Relaxed point defects in Y2Co (C2/m)

Each is one defect in a periodic cell, named by the atoms that it adds and removes. Nearby atoms may have rearranged, and its site needn't be the most stable one. Unless it was free, the lattice is the bulk crystal's, which may come from another functional.

One Co vacancy (Co19Y40, net moment 1.9 μB), relaxed in r2SCAN:
59
Lattice="3.2807 -9.0056 -13.2987 -9.5201 18.0112 13.2051 -6.5614 36.0223 26.5975" pbc="T T T"
Co 1.505 -3.597 -8.703
Y 0.233 0 -6.153
Y -1.724 5.403 -0.53
Y -4.51 7.17 0.456
Co -2.971 5.391 1.985
Y -0.82 3.589 2.631
Y -0.826 7.202 2.622
Y -0.826 10.809 2.622
Y -3.908 7.2 3.951
Y -3.908 10.811 3.951
Y -3.945 14.402 3.975
Co -1.781 9.006 4.626
Co -1.776 12.603 4.595
Y -6.482 12.604 6.068
Y -6.489 16.208 6.068
Y -3.037 12.607 7.132
Y -3.038 16.214 7.135
Co -7.745 16.211 8.614
Co -7.745 19.811 8.614
Y -5.593 14.417 9.239
Y -5.597 18.011 9.247
Y -8.697 18.011 10.605
Y -8.691 21.61 10.589
Co -6.54 23.417 11.207
Co -6.55 16.248 11.258
Co -6.55 19.774 11.258
Y -4.943 18.011 12.74
Y -5.005 21.614 12.768
Y -5.008 25.207 12.772
Y -7.809 23.412 13.745
Y -7.814 27.017 13.745
Y -7.79 19.847 13.755
Co -6.252 21.625 15.284
Co -6.283 25.202 15.3
Co -6.283 28.832 15.3
Y -4.101 23.428 15.93
Y -4.17 27.017 15.934
Y -7.254 27.017 17.268
Y -7.226 30.626 17.274
Co -5.094 25.217 17.911
Co -5.094 28.817 17.911
Y -9.769 28.82 19.367
Y -9.763 32.424 19.367
Y -6.318 28.814 20.433
Y -6.318 32.42 20.431
Co -11.019 32.417 21.903
Co -10.996 36.022 21.882
Y -8.874 30.61 22.538
Y -8.861 34.215 22.529
Y -8.861 37.829 22.529
Y -11.964 34.227 23.868
Y -11.964 37.818 23.868
Y -11.971 41.429 23.888
Co -9.804 36.022 24.498
Co -9.821 39.622 24.506
Y -8.288 37.832 26.071
Y -11.09 39.627 27.044
Y -13.027 45.028 32.634
Co -14.3 48.634 35.202

One Y vacancy (Co20Y39, net moment 1.1 μB), relaxed in r2SCAN:
59
Lattice="3.2807 -9.0056 -13.2987 -9.5201 18.0112 13.2051 -6.5614 36.0223 26.5975" pbc="T T T"
Co 1.47 -3.602 -8.718
Y 0.182 0.002 -6.167
Y -1.77 5.392 -0.507
Y -4.585 7.264 0.51
Co -3.02 5.432 1.987
Co -2.927 9.005 1.983
Y -0.826 3.591 2.591
Y -0.846 7.213 2.643
Y -0.891 10.819 2.652
Y -4.008 10.799 3.936
Y -3.982 7.207 3.956
Y -3.948 14.433 3.967
Co -1.879 9.01 4.619
Co -1.852 12.611 4.602
Y -6.537 12.601 6.038
Y -6.52 16.218 6.056
Y -3.096 12.597 7.138
Y -3.067 16.203 7.126
Co -7.783 16.206 8.599
Co -7.78 19.815 8.591
Y -5.63 18.006 9.235
Y -5.641 14.404 9.254
Y -8.735 18.024 10.552
Y -8.748 21.592 10.612
Co -6.609 16.219 11.243
Co -6.584 19.804 11.222
Co -6.58 23.428 11.219
Y -5.04 18 12.762
Y -5.047 21.621 12.771
Y -5.016 25.236 12.774
Y -7.87 26.969 13.747
Y -7.831 19.794 13.768
Y -7.81 23.424 13.752
Co -6.31 21.618 15.299
Co -6.119 25.345 15.291
Y -4.103 23.454 15.91
Co -4.44 26.83 16.122
Y -7.118 27.049 17.21
Y -7.184 30.625 17.25
Co -4.968 28.722 17.741
Co -5.026 25.255 17.818
Y -9.797 28.816 19.34
Y -9.814 32.403 19.365
Y -6.336 28.819 20.401
Y -6.362 32.424 20.432
Co -11.072 32.407 21.915
Co -11.041 36.027 21.873
Y -8.915 30.612 22.538
Y -8.923 34.226 22.538
Y -8.91 37.815 22.58
Y -12.018 34.225 23.876
Y -12.018 37.817 23.883
Y -12.016 41.425 23.9
Co -9.88 36.057 24.595
Co -9.86 39.55 24.589
Y -8.319 37.76 26.197
Y -11.141 39.7 27.048
Y -13.08 45.011 32.583
Co -14.335 48.624 35.2
